Relaxed structures from a DFT study of a vacancy of S in free-standing monolayer SnS (puckered)

They can include metastable forms and reference structures, such as a clean host or a free molecule. Learned potentials proposed many of the starting structures, and made any amorphous part.

A slab (S49Sn50), relaxed in rev-vdW-DF2:
99
Lattice="20.2639 0 0 0 21.2164 0 0 0 19" pbc="T T F"
Sn 0 4.338 7.929
Sn 4.059 0.021 7.982
Sn 16.205 0.021 7.981
Sn 4.084 4.32 8.047
Sn 16.181 4.318 8.047
Sn -0.001 17.002 8.015
Sn 8.107 0.044 8.074
Sn 12.156 0.044 8.074
Sn 8.112 4.287 8.074
Sn 12.153 4.286 8.074
Sn 0 8.547 8.066
Sn 4.062 8.543 8.084
Sn 8.119 8.538 8.113
Sn 12.146 8.538 8.114
Sn 16.202 8.542 8.084
Sn 0 12.772 8.078
Sn 4.059 12.781 8.097
Sn 8.103 12.791 8.135
Sn 12.161 12.791 8.135
Sn 16.205 12.78 8.097
Sn 4.04 17.041 8.108
Sn 8.105 17.032 8.114
Sn 12.158 17.031 8.114
Sn 16.224 17.041 8.108
Sn 0 0.217 8.254
S 2.026 2.509 8.267
S 18.24 2.508 8.267
S 1.991 19.497 8.345
S 18.273 19.497 8.346
S 6.075 2.49 8.411
S 10.132 2.481 8.448
S 14.189 2.49 8.411
S 2.027 6.737 8.419
S 18.237 6.736 8.419
S 2.035 15.212 8.441
S 18.228 15.212 8.441
S 6.074 19.456 8.449
S 14.189 19.455 8.449
S 6.087 6.734 8.46
S 10.132 6.721 8.482
S 14.178 6.733 8.46
S 2.033 10.977 8.457
S 6.086 10.976 8.487
S 10.132 10.993 8.494
S 14.177 10.975 8.488
S 18.231 10.977 8.457
S 6.061 15.243 8.488
S 10.132 15.231 8.507
S 14.203 15.243 8.488
S 10.131 19.461 8.464
S 3.985 0.374 10.545
S 16.278 0.374 10.545
S 0.001 4.562 10.515
S 8.086 0.375 10.636
S 12.177 0.375 10.635
S 4.034 4.571 10.624
S 8.095 4.585 10.646
S 12.17 4.585 10.646
S 16.232 4.569 10.624
S 0 8.848 10.635
S 0 13.093 10.643
S 0 17.332 10.574
S 4.044 8.836 10.655
S 8.109 8.847 10.683
S 12.155 8.846 10.683
S 16.22 8.836 10.655
S 4.047 13.102 10.666
S 8.095 13.116 10.704
S 12.168 13.116 10.704
S 16.217 13.101 10.666
S 3.999 17.387 10.686
S 8.09 17.373 10.681
S 12.173 17.373 10.681
S 16.265 17.386 10.686
Sn 1.779 1.979 10.763
Sn 18.48 1.983 10.765
Sn 1.987 19.196 10.891
Sn 18.276 19.195 10.892
Sn 6.011 2.167 10.978
Sn 10.132 2.16 11.018
Sn 14.251 2.167 10.979
Sn 2.013 6.359 10.98
Sn 6.053 6.372 11.026
Sn 10.132 6.375 11.044
Sn 14.212 6.371 11.026
Sn 18.252 6.359 10.98
Sn 2.021 10.642 11.026
Sn 18.243 10.642 11.026
Sn 2.013 14.907 11.014
Sn 18.25 14.907 11.014
Sn 6.064 19.176 11.023
Sn 10.132 19.169 11.038
Sn 14.199 19.176 11.023
Sn 6.071 10.634 11.051
Sn 10.132 10.639 11.062
Sn 14.193 10.633 11.052
Sn 6.061 14.906 11.053
Sn 10.132 14.908 11.071
Sn 14.202 14.906 11.053

A slab (S49Sn50, charge -1, net moment 1 μB), relaxed in rev-vdW-DF2:
99
Lattice="20.2639 0 0 0 21.2164 0 0 0 19" pbc="T T F"
Sn 20.256 16.98 7.927
Sn 4.11 0.006 7.997
Sn 8.127 0.021 8.028
Sn 16.204 0.048 7.955
Sn 12.159 0.058 8.018
Sn 16.202 4.339 8.039
Sn 16.206 8.545 8.044
Sn 0.004 12.752 8.03
Sn 4.052 12.762 8.043
Sn 12.143 12.774 8.042
Sn 16.202 12.75 8.025
Sn 4.056 17.024 8.009
Sn 8.125 16.992 7.99
Sn 12.174 16.991 8.004
Sn 16.226 17.041 8.031
Sn 0.051 4.227 8.057
Sn 8.065 4.284 8.11
Sn 12.144 4.303 8.059
Sn 0.004 8.502 8.084
Sn 4.033 8.489 8.113
Sn 8.065 8.505 8.102
Sn 12.128 8.54 8.082
Sn 8.085 12.777 8.057
Sn 0.051 0.087 8.194
Sn 3.958 4.182 8.237
S 2.076 19.395 8.175
S 18.235 2.515 8.312
S 18.221 15.197 8.349
S 6.147 19.39 8.333
S 18.23 19.463 8.266
S 10.127 2.5 8.422
S 14.185 2.514 8.381
S 14.179 6.742 8.425
S 18.231 6.738 8.425
S 2.032 10.966 8.431
S 6.066 10.968 8.445
S 10.135 10.963 8.414
S 14.181 10.95 8.414
S 18.241 10.963 8.412
S 2.021 15.212 8.35
S 6.11 15.19 8.36
S 10.18 15.168 8.374
S 14.214 15.223 8.39
S 10.154 19.461 8.373
S 14.186 19.466 8.358
S 6.047 2.466 8.469
S 2.022 6.711 8.511
S 6.049 6.688 8.482
S 10.101 6.718 8.458
S 1.941 2.355 8.624
S 16.233 0.363 10.519
S 8.162 17.284 10.54
S 20.237 17.343 10.478
S 4.141 0.15 10.563
S 8.126 0.333 10.594
S 12.176 0.366 10.58
S 12.161 4.608 10.629
S 16.222 4.586 10.614
S 20.204 4.602 10.623
S 12.147 8.854 10.643
S 16.204 8.867 10.607
S 20.257 8.869 10.644
S -0.002 13.111 10.584
S 4.04 13.14 10.598
S 8.108 13.114 10.613
S 12.178 13.096 10.602
S 16.215 13.104 10.585
S 4.049 17.326 10.57
S 12.187 17.342 10.562
S 16.252 17.381 10.608
S 8.091 4.576 10.675
S 4.045 8.857 10.673
S 8.096 8.87 10.657
Sn 1.91 19.281 10.726
Sn 18.355 2.11 10.835
S 4.035 4.565 10.774
Sn 18.28 19.203 10.803
Sn 1.192 1.301 10.916
Sn 14.225 2.158 10.94
Sn 2.018 14.945 10.927
Sn 18.24 14.915 10.922
Sn 6.054 14.974 10.935
Sn 10.121 19.101 10.94
Sn 5.998 19.179 10.926
Sn 14.197 19.166 10.93
Sn 6.002 2.034 11.015
Sn 10.128 2.141 10.981
Sn 10.112 6.381 11.02
Sn 14.203 6.398 10.987
Sn 18.241 6.395 10.993
Sn 2.017 10.66 10.999
Sn 6.067 10.662 11.012
Sn 10.119 10.675 10.984
Sn 14.172 10.659 10.982
Sn 18.226 10.657 10.983
Sn 10.108 14.926 10.951
Sn 14.181 14.897 10.954
Sn 1.991 6.326 11.073
Sn 6.03 6.353 11.056

A slab (S49Sn50, charge -2), relaxed in rev-vdW-DF2:
99
Lattice="20.2639 0 0 0 21.2164 0 0 0 19" pbc="T T F"
Sn 16.207 12.739 7.927
Sn 8.064 12.762 7.931
Sn 12.131 12.751 7.909
Sn 0.006 17.013 7.919
Sn 8.129 16.959 7.885
Sn 12.182 16.967 7.903
Sn 8.121 0.009 8.02
Sn 12.163 0.069 7.985
Sn 16.201 0.075 7.961
Sn 12.144 4.304 8.035
Sn 16.235 4.316 8.005
Sn 8.023 8.478 8.049
Sn 12.104 8.538 7.966
Sn 16.202 8.529 7.965
Sn 0.008 12.761 7.973
Sn 4.037 12.764 7.981
Sn 4.064 17.03 7.959
Sn 16.235 17.052 7.967
Sn 8.028 4.272 8.134
Sn 0.003 8.461 8.062
Sn 3.996 8.451 8.113
Sn 4.091 21.191 8.072
Sn 0.041 0.028 8.242
Sn 0.059 4.099 8.153
S 10.208 15.12 8.244
S 18.202 19.442 8.207
S 14.156 6.766 8.339
S 10.133 10.942 8.286
S 14.198 10.923 8.288
S 18.255 10.965 8.334
S 2.02 15.228 8.3
S 6.154 15.152 8.261
S 14.219 15.213 8.28
S 18.227 15.207 8.267
S 2.119 19.359 8.289
S 6.192 19.352 8.311
S 10.162 19.474 8.318
S 14.174 19.472 8.293
S 10.117 2.512 8.408
S 14.189 2.519 8.368
Sn 3.866 4.068 8.383
S 10.067 6.704 8.397
S 18.236 6.726 8.403
S 2.026 10.968 8.382
S 6.033 10.958 8.365
S 6.019 2.445 8.549
S 18.211 2.497 8.467
S 6.01 6.656 8.477
S 2.004 6.675 8.551
S 1.883 2.237 8.887
S 8.235 17.203 10.429
S 16.19 0.314 10.521
S 12.18 0.37 10.547
S 16.147 4.677 10.549
S 12.128 8.877 10.513
S 16.2 8.885 10.517
S 8.141 13.066 10.472
S 12.2 13.059 10.461
S 16.211 13.1 10.476
S 20.26 13.133 10.521
S 4.038 13.159 10.528
S 4.174 17.201 10.505
S 12.194 17.305 10.454
S 20.211 17.325 10.465
S 16.248 17.374 10.541
S 4.238 0.021 10.632
S 8.159 0.317 10.59
S 12.148 4.639 10.591
S 8.079 8.894 10.585
S 20.245 8.891 10.609
S 8.088 4.593 10.69
S 20.149 4.613 10.691
S 4.034 8.879 10.658
Sn 18.329 19.242 10.741
Sn 10.102 14.899 10.825
Sn 14.182 14.886 10.841
Sn 18.242 14.952 10.84
Sn 14.252 2.143 10.924
S 4.021 4.583 10.886
Sn 14.166 6.469 10.912
Sn 2.003 10.682 10.949
Sn 6.063 10.699 10.934
Sn 10.096 10.725 10.863
Sn 14.146 10.68 10.859
Sn 18.207 10.679 10.905
Sn 2.021 14.976 10.871
Sn 6.041 15.017 10.851
Sn 10.152 19.042 10.87
Sn 6.032 19.116 10.907
Sn 14.226 19.157 10.863
Sn 1.913 19.366 10.867
Sn 0.824 1.042 11.046
Sn 10.152 2.139 10.958
Sn 18.298 2.2 11.048
Sn 10.111 6.412 10.963
Sn 18.189 6.42 10.976
Sn 6.039 1.959 11.076
Sn 1.954 6.328 11.115
Sn 6.025 6.37 11.055
